Relaxed structures: C2/c GdNbO4(22-1) on P-3m1 CaMg2As2(0001)

2 cells of GdNbO4(22-1) on 6 of CaMg2As2(0001), with [102] along [1-100]; the film is strained by +0.1% and −2.5% in the plane and +1.8% along its normal. The learned potential PET-MAD placed the film on the substrate, for up to three pairs of terminations. DFT then relaxed up to 6 Å on each side of the interface, with the rest of the substrate held and the rest of the film rigid, and the same atoms of each slab alone.

The interface (36 As, 18 Ca, 28 Gd, 36 Mg, 28 Nb and 112 O atoms), relaxed in r2SCAN+rVV10:
258
Lattice="0 7.5092 0 -13.0063 0 0 0 0 56" pbc="T T F"
Mg -10.841 1.256 7.011
Mg -6.506 1.256 7.011
Mg -2.171 1.256 7.011
Mg -8.674 5.011 7.011
Mg -4.338 5.011 7.011
Mg -0.003 5.011 7.011
As -8.673 2.506 7.63
As -4.337 2.506 7.63
As -0.002 2.506 7.63
As -10.84 6.261 7.63
As -6.505 6.261 7.63
As -2.17 6.261 7.63
Ca -13.003 0.004 9.465
Ca -8.667 0.004 9.465
Ca -4.332 0.004 9.465
Ca -10.835 3.759 9.465
Ca -6.5 3.759 9.465
Ca -2.164 3.759 9.465
As -10.838 1.251 11.212
As -6.503 1.251 11.212
As -2.167 1.251 11.212
As -8.671 5.006 11.212
As -4.335 5.006 11.212
As 0 5.006 11.212
Mg -8.671 2.503 12.031
Mg -4.335 2.503 12.031
Mg 0 2.503 12.031
Mg -10.839 6.258 12.031
Mg -6.503 6.258 12.031
Mg -2.168 6.258 12.031
Mg -10.839 1.252 13.933
Mg -6.503 1.252 13.933
Mg -2.168 1.252 13.933
Mg -8.671 5.006 13.933
Mg -4.335 5.006 13.933
Mg 0 5.006 13.933
As -8.671 2.503 14.751
As -4.335 2.503 14.751
As 0 2.503 14.751
As -10.839 6.258 14.751
As -6.503 6.258 14.751
As -2.168 6.258 14.751
Ca -8.671 0 16.531
Ca -4.335 0 16.531
Ca 0 0 16.531
Ca -10.839 3.755 16.531
Ca -6.503 3.755 16.531
Ca -2.168 3.755 16.531
As -10.839 1.252 18.311
As -6.503 1.252 18.311
As -2.168 1.252 18.311
As -8.671 5.006 18.311
As -4.335 5.006 18.311
As 0 5.006 18.311
Mg -8.671 2.503 19.13
Mg -4.335 2.503 19.13
Mg 0 2.503 19.13
Mg -10.839 6.258 19.13
Mg -6.503 6.258 19.13
Mg -2.168 6.258 19.13
Mg -10.839 1.252 21.032
Mg -6.503 1.252 21.032
Mg -2.168 1.252 21.032
Mg -8.671 5.006 21.032
Mg -4.335 5.006 21.032
Mg 0 5.006 21.032
As -4.328 2.511 21.778
As -2.16 6.242 21.814
As -12.993 2.524 21.864
As -8.682 2.535 21.878
As -10.835 6.245 21.892
As -6.527 6.216 21.872
Ca -4.316 7.495 23.485
Ca -8.758 0.105 23.606
Ca -6.339 3.628 23.554
Ca -10.921 3.776 23.697
Ca -2.229 3.837 23.655
Ca -0.014 7.502 23.662
As -2.256 1.305 24.971
As -6.48 1.126 25.052
As -10.81 1.37 25.434
As -4.309 4.853 25.693
As -0.125 5.184 25.783
Mg -6.452 6.237 25.927
Mg -0.134 2.518 25.991
Mg -4.389 2.248 26.217
Mg -8.497 2.423 26.215
Mg -2.36 6.596 26.226
Mg -10.986 6.504 26.446
As -8.741 5.12 26.601
O -7.181 2.541 27.641
O -0.866 2.3 27.73
O -2.48 7.304 28.169
O -4.382 2.028 28.253
O -11.324 6.647 28.553
O -8.694 0.598 28.747
O -5.014 6.364 28.73
O -11.305 2.332 28.776
Nb -3.998 0.4 29.116
Gd -0.637 6.334 29.144
Nb -10.465 0.732 29.218
Gd -4.053 4.243 29.152
Gd -10.491 4.416 29.18
Gd -7.242 6.307 29.242
Nb -7.196 2.423 29.383
Nb -0.507 2.538 29.426
O -12.749 4.32 29.635
O -6.255 4.088 29.687
O -6.301 0.785 29.926
O -0.082 0.751 30.029
O -8.9 2.963 29.985
O -2.276 2.965 29.96
O -2.672 5.866 30.345
O -9.195 5.934 30.406
O -3.835 0.802 30.942
O -10.473 0.843 31.069
O -4.337 3.984 31.483
O -10.824 4.071 31.514
O -6.696 5.977 31.495
O -0.219 6.029 31.511
O -0.316 2.676 31.819
O -6.875 2.613 31.858
Nb -6.044 4.301 32.142
Nb -12.536 4.377 32.147
Gd -5.852 0.532 32.242
Gd -9.211 2.447 32.241
Gd -2.674 2.435 32.193
Nb -2.556 6.173 32.204
Gd -12.42 0.556 32.285
Nb -9.083 6.172 32.271
O -8.222 0.309 32.632
O -1.743 0.322 32.667
O -8.432 4.519 32.925
O -1.93 4.527 32.899
O -10.791 6.44 32.946
O -4.263 6.424 32.907
O -11.088 2.082 33.501
O -4.585 2.082 33.501
O -12.461 4.573 33.984
O -5.957 4.573 33.984
O -12.755 0.172 34.545
O -6.252 0.172 34.545
O -8.597 2.156 34.551
O -2.093 2.156 34.551
O -8.797 6.313 34.83
O -2.294 6.313 34.83
Nb -7.97 0.478 35.18
Nb -1.467 0.478 35.18
Gd -11.125 6.088 35.233
Gd -4.622 6.088 35.233
Nb -10.976 2.315 35.34
Nb -4.473 2.315 35.34
Gd -7.823 4.215 35.285
Gd -1.32 4.215 35.285
O -10.15 3.992 35.678
O -3.647 3.992 35.678
O -10.348 0.634 35.965
O -3.845 0.634 35.965
O -12.696 2.619 35.97
O -6.193 2.619 35.97
O -12.991 5.728 36.535
O -6.487 5.728 36.535
O -7.86 0.71 37.018
O -1.357 0.71 37.018
O -8.154 3.818 37.578
O -1.651 3.818 37.578
O -10.499 5.802 37.585
O -3.996 5.802 37.585
O -10.699 2.449 37.864
O -4.196 2.449 37.864
Nb -9.873 4.124 38.214
Nb -3.37 4.124 38.214
Gd -9.726 0.352 38.319
Gd -3.223 0.352 38.319
Gd -6.524 2.224 38.266
Gd -0.021 2.224 38.266
Nb -12.878 5.96 38.374
Nb -6.375 5.96 38.374
O -12.053 0.129 38.712
O -5.55 0.129 38.712
O -12.25 4.28 38.999
O -5.747 4.28 38.999
O -8.095 6.265 39.004
O -1.592 6.265 39.004
O -8.39 1.864 39.568
O -1.886 1.864 39.568
O -9.762 4.355 40.052
O -3.259 4.355 40.052
O -12.401 1.938 40.618
O -5.898 1.938 40.618
O -10.056 7.463 40.612
O -3.553 7.463 40.612
O -12.601 6.095 40.897
O -6.098 6.095 40.897
Nb -11.775 0.26 41.248
Nb -5.272 0.26 41.248
Gd -8.426 5.87 41.3
Gd -1.923 5.87 41.3
Nb -8.277 2.097 41.408
Nb -1.774 2.097 41.408
Gd -11.628 3.997 41.352
Gd -5.125 3.997 41.352
O -7.452 3.774 41.746
O -0.949 3.774 41.746
O -7.649 0.416 42.033
O -1.146 0.416 42.033
O -9.998 2.401 42.037
O -3.495 2.401 42.037
O -10.292 5.51 42.602
O -3.789 5.51 42.602
O -11.664 0.492 43.086
O -5.161 0.492 43.086
O -11.981 3.628 43.617
O -5.478 3.628 43.617
O -7.819 5.581 43.653
O -1.316 5.581 43.653
O -8.01 2.243 43.924
O -1.506 2.243 43.924
Gd -10.36 1.994 44.303
Gd -3.857 1.994 44.303
Nb -7.178 3.907 44.291
Nb -0.675 3.907 44.291
Gd -7.059 0.159 44.372
Gd -0.556 0.159 44.372
Nb -10.134 5.773 44.415
Nb -3.631 5.773 44.415
O -9.36 7.461 44.652
O -2.857 7.461 44.652
O -9.554 4.039 45.027
O -3.051 4.039 45.027
O -11.864 6.12 45.042
O -5.361 6.12 45.042
O -12.303 1.74 45.547
O -5.8 1.74 45.547
O -7.089 4.268 46.143
O -0.586 4.268 46.143
O -9.781 1.761 46.627
O -3.278 1.761 46.627
O -7.405 7.151 46.625
O -0.902 7.151 46.625
O -9.907 5.845 46.91
O -3.404 5.845 46.91
Gd -9.066 3.693 47.206
Gd -2.563 3.693 47.206
Gd -12.144 5.8 47.188
Gd -5.641 5.8 47.188
Nb -9.104 0.052 47.395
Nb -2.601 0.052 47.395
Nb -12.19 1.986 47.403
Nb -5.687 1.986 47.403
O -11.318 3.655 47.848
O -4.814 3.655 47.848
O -11.522 0.327 48.017
O -5.019 0.327 48.017
O -7.393 2.311 48.009
O -0.89 2.311 48.009
O -8.808 7.389 49.083
O -2.305 7.389 49.083

The strained slab of C2/c GdNbO4(22-1) alone (28 Gd, 28 Nb and 112 O atoms), relaxed in r2SCAN+rVV10:
168
Lattice="0 7.5092 0 -13.0063 0 0 0 0 35.84" pbc="T T F"
O -7.451 2.667 7.076
O -0.948 2.668 7.076
O -8.868 0.293 8.137
O -2.365 0.294 8.138
O -11.271 2.22 8.159
O -4.768 2.22 8.16
O -11.435 6.446 8.302
O -4.932 6.447 8.302
Nb -10.563 0.585 8.771
Nb -4.06 0.586 8.771
Nb -7.15 2.503 8.763
Nb -0.647 2.503 8.763
Gd -10.617 4.283 8.944
Gd -4.114 4.283 8.943
Gd -7.204 6.377 8.914
Gd -0.7 6.377 8.914
O -12.859 4.218 9.249
O -6.356 4.219 9.248
O -8.851 2.916 9.535
O -2.348 2.916 9.536
O -12.995 0.802 9.561
O -6.492 0.802 9.561
O -9.187 5.839 10.026
O -2.684 5.839 10.026
O -10.445 0.811 10.632
O -3.942 0.811 10.632
O -10.9 3.983 11.128
O -4.397 3.983 11.128
O -6.723 6.024 11.13
O -0.22 6.024 11.13
O -6.891 2.642 11.534
O -0.388 2.642 11.535
Gd -9.201 2.417 11.811
Gd -2.698 2.417 11.811
Nb -12.621 4.324 11.789
Nb -6.118 4.324 11.789
Gd -12.407 0.572 11.878
Gd -5.904 0.572 11.878
Nb -9.097 6.177 11.877
Nb -2.594 6.177 11.877
O -8.255 0.315 12.275
O -1.752 0.315 12.275
O -8.441 4.519 12.531
O -1.938 4.519 12.531
O -10.803 6.422 12.555
O -4.3 6.422 12.555
O -11.103 2.08 13.127
O -4.6 2.08 13.127
O -12.476 4.571 13.611
O -5.973 4.571 13.611
O -12.77 0.17 14.171
O -6.267 0.17 14.171
O -8.612 2.154 14.177
O -2.108 2.154 14.177
O -8.812 6.311 14.456
O -2.309 6.311 14.456
Nb -7.986 0.476 14.807
Nb -1.482 0.476 14.807
Gd -7.838 4.213 14.911
Gd -1.335 4.213 14.911
Gd -11.14 6.085 14.859
Gd -4.637 6.085 14.859
Nb -10.991 2.313 14.967
Nb -4.488 2.313 14.967
O -10.166 3.99 15.305
O -3.662 3.99 15.305
O -10.363 0.632 15.592
O -3.86 0.632 15.592
O -12.711 2.617 15.596
O -6.208 2.617 15.596
O -6.502 5.726 16.161
O 0.001 5.726 16.161
O -7.875 0.707 16.645
O -1.372 0.707 16.645
O -8.169 3.815 17.205
O -1.666 3.815 17.205
O -10.514 5.8 17.211
O -4.011 5.8 17.211
O -10.714 2.447 17.49
O -4.211 2.447 17.49
Nb -9.888 4.122 17.84
Nb -3.385 4.122 17.84
Gd -9.741 0.35 17.945
Gd -3.238 0.35 17.945
Gd -6.539 2.222 17.893
Gd -0.036 2.222 17.893
Nb -12.893 5.958 18.001
Nb -6.39 5.958 18.001
O -12.068 0.127 18.339
O -5.565 0.127 18.339
O -12.265 4.278 18.626
O -5.762 4.278 18.626
O -8.111 6.262 18.63
O -1.607 6.262 18.63
O -8.405 1.862 19.195
O -1.902 1.862 19.195
O -9.777 4.353 19.679
O -3.274 4.353 19.679
O -12.416 1.936 20.245
O -5.913 1.936 20.245
O -10.072 7.461 20.239
O -3.568 7.461 20.239
O -12.617 6.093 20.524
O -6.113 6.093 20.524
Nb -11.79 0.258 20.874
Nb -5.287 0.258 20.874
Gd -8.441 5.867 20.927
Gd -1.938 5.867 20.927
Nb -8.292 2.095 21.035
Nb -1.789 2.095 21.035
Gd -11.643 3.995 20.979
Gd -5.14 3.995 20.979
O -7.467 3.772 21.372
O -0.964 3.772 21.372
O -7.665 0.414 21.66
O -1.161 0.414 21.66
O -10.013 2.399 21.664
O -3.51 2.399 21.664
O -10.307 5.508 22.229
O -3.804 5.508 22.229
O -11.679 0.489 22.712
O -5.176 0.489 22.712
O -11.996 3.625 23.244
O -5.493 3.625 23.244
O -7.834 5.579 23.279
O -1.331 5.579 23.279
O -8.025 2.241 23.55
O -1.522 2.241 23.55
Gd -10.375 1.991 23.929
Gd -3.872 1.991 23.929
Nb -7.193 3.905 23.918
Nb -0.69 3.905 23.918
Gd -7.075 0.156 23.998
Gd -0.572 0.156 23.998
Nb -10.149 5.771 24.041
Nb -3.646 5.771 24.041
O -9.375 7.459 24.278
O -2.872 7.459 24.278
O -9.569 4.037 24.654
O -3.066 4.037 24.654
O -11.879 6.118 24.669
O -5.376 6.118 24.669
O -12.318 1.737 25.174
O -5.815 1.737 25.174
O -7.104 4.265 25.77
O -0.601 4.265 25.77
O -9.796 1.759 26.253
O -3.293 1.759 26.253
O -7.42 7.149 26.252
O -0.917 7.149 26.252
O -9.922 5.843 26.536
O -3.419 5.843 26.536
Gd -9.081 3.691 26.833
Gd -2.578 3.691 26.833
Gd -12.159 5.798 26.814
Gd -5.656 5.798 26.814
Nb -9.12 0.05 27.022
Nb -2.616 0.05 27.022
Nb -12.205 1.983 27.029
Nb -5.702 1.983 27.029
O -11.333 3.653 27.475
O -4.83 3.653 27.475
O -11.537 0.325 27.644
O -5.034 0.325 27.644
O -7.408 2.309 27.636
O -0.905 2.309 27.636
O -8.823 7.386 28.709
O -2.32 7.386 28.709
